Relaxed surfaces of In2AlPS3 (Cm)

Miller indices refer to the conventional cell with roughly a = 13.0 Å, b = 3.9 Å, c = 7.0 Å, beta = 100.0°. A slab's termination, or an adsorbate's site, needn't be the most stable one. Unless it was free, the lattice is the bulk crystal's, which may come from another functional.

A (201) slab (8 Al, 16 In, 8 P and 24 S atoms), relaxed in r2SCAN+rVV10 with the first 28 atoms held:
56
Lattice="7.7878 0 0 -1.947 10.3287 0 0 0 30.3637" pbc="T T F"
P 1.947 5.346 11.521
P 5.841 5.346 11.521
In 1.947 2.937 12.191
In 5.841 2.937 12.191
S 1.947 8.902 12.379
S 5.841 8.902 12.379
Al 1.947 6.913 13.283
Al 5.841 6.913 13.283
S 0 2.463 13.646
S 3.894 2.463 13.646
In 0 0.022 14.295
In 3.894 0.022 14.295
S 0 6.302 14.492
S 3.894 6.302 14.492
P 0 10.156 15.871
P 3.894 10.156 15.871
In 0 7.747 16.541
In 3.894 7.747 16.541
S 1.947 3.384 16.729
S 5.841 3.384 16.729
Al 1.947 1.395 17.633
Al 5.841 1.395 17.633
S 1.947 7.273 17.997
S 5.841 7.273 17.997
In 1.947 4.832 18.645
In 5.841 4.832 18.645
S 0 0.784 18.843
S 3.894 0.784 18.843
P 4.72 0.561 7.088
P 6.977 0.573 7.102
S 3.904 4.111 7.943
S -0.026 4.121 8.001
S 0.007 7.734 8.626
In 2.045 9.087 8.612
In 5.755 9.084 8.609
Al -0.127 2.109 8.82
Al 4.016 2.102 8.79
S 3.899 7.869 9.608
S 1.953 1.511 9.947
In 3.895 5.38 9.954
In -0.002 5.503 9.958
S 5.827 1.545 10.205
P 3.893 4.645 20.228
P 0.012 4.792 20.187
S 0.526 8.296 20.898
In 3.735 2.209 20.971
In -1.537 9.49 21.035
In -0.282 2.548 21.129
S 4.072 8.43 21.053
Al 4.149 6.325 21.957
Al 0.157 6.359 21.989
S 1.609 1.294 22.089
S 5.662 1.537 22.295
S 6.047 6.041 23.129
S 2.156 6.114 23.093
In 2.216 9.08 23.199

A (010) slab (6 Al, 12 In, 6 P and 18 S atoms), relaxed in r2SCAN+rVV10 with the first 14 atoms held:
42
Lattice="7.0271 0 0 2.1678 12.7896 0 0 0 24.0748" pbc="T T F"
S 6.959 2.39 11.064
Al 2.054 2.911 11.064
P 2.194 5.266 11.064
In 4.5 6.231 11.064
S 4.367 8.735 11.064
S 6.858 11.776 11.064
In 9.176 12.779 11.064
S 3.283 2.34 13.011
S 5.774 5.382 13.011
In 8.092 6.384 13.011
S 8.043 8.785 13.011
Al 3.138 9.306 13.011
P 3.278 11.66 13.011
In 5.584 12.626 13.011
S 0.831 1.945 6.219
P 2.043 5.274 6.817
S 6.766 12.428 6.845
In 6.87 0.099 7.387
S 4.539 8.706 7.437
In 4.129 6.366 7.528
Al 2.093 3.096 7.554
In 8.076 6.296 8.972
In 5.659 12.498 8.987
S 5.745 5.273 9.1
S 8.055 8.711 9.093
Al 3.158 9.234 9.106
P 3.296 11.635 9.088
S 3.324 2.297 9.261
S 4.408 8.692 14.814
S 6.971 2.316 14.982
Al 2.074 2.839 14.969
P 2.212 5.24 14.987
S 6.829 11.668 14.975
In 4.575 6.103 15.087
In 9.16 12.691 15.103
Al 3.177 9.49 16.521
In 5.213 12.761 16.546
S 3.455 2.311 16.638
In 7.954 6.493 16.688
S 5.682 6.033 17.23
P 3.127 11.669 17.258
S 1.915 8.339 17.856

A (11-1) slab (4 Al, 8 In, 4 P and 12 S atoms), relaxed in r2SCAN+rVV10 with the first 10 atoms held:
28
Lattice="6.7719 0 0 -2.2443 7.714 0 0 0 27.6518" pbc="T T F"
S -2.033 7.612 12.131
P -0.791 3.729 12.184
Al 1.455 4.255 12.677
S 2.287 2.565 13.783
S 1.238 6.295 13.869
In 4.546 3.267 14.194
In 3.581 7.098 14.259
S 5.864 1.538 15.481
P 4.862 5.369 15.533
Al 0.335 5.895 16.026
S 3.384 3.244 7.353
In 5.662 3.646 8.021
In 1.658 6.998 8.279
P 0.393 1.787 8.568
S -1.033 6.016 8.656
Al 2.443 2.707 9.294
S 3.44 1.04 10.473
S 2.365 4.716 10.61
In 5.831 1.65 10.695
In 4.798 5.499 10.847
S 2.503 0.053 17.325
S 1.211 4.41 17.48
In 4.925 1.202 17.758
In 3.834 4.904 17.785
Al 1.246 6.3 18.694
S 4.476 3.071 19.182
P 3.663 7.04 19.2
S 2.069 6.677 20.64

A (10-1) slab (4 Al, 8 In, 4 P and 12 S atoms), relaxed in r2SCAN+rVV10 with the first 9 atoms held:
28
Lattice="3.8939 0 0 0 13.6816 0 0 0 27.4321" pbc="T T F"
In 0 6.722 11.343
Al 1.947 10.081 11.525
S 1.947 10.347 13.693
S 0 13.565 13.739
P 0 6.639 13.842
S 1.947 3.517 13.863
In 1.947 8.085 14.5
In 1.947 1.129 14.628
Al 0 4.488 14.809
P 0 3.913 6.977
S 0 10.754 7.058
S 1.947 0.689 7.175
Al 0 1.742 7.921
In 1.947 11.903 7.855
In 1.947 4.323 8.399
S 0 2.136 10.145
P 1.947 12.153 10.463
S 0 9.071 10.606
S 1.947 5.386 10.673
In 0 13.582 11.057
S 0 11.566 16.34
S 0 4.61 17.03
S 1.947 8.029 17.069
P 1.947 0.809 17.264
In 0 2.298 17.443
Al 1.947 12.083 17.46
In 0 9.505 17.858
S 1.947 10.755 19.248
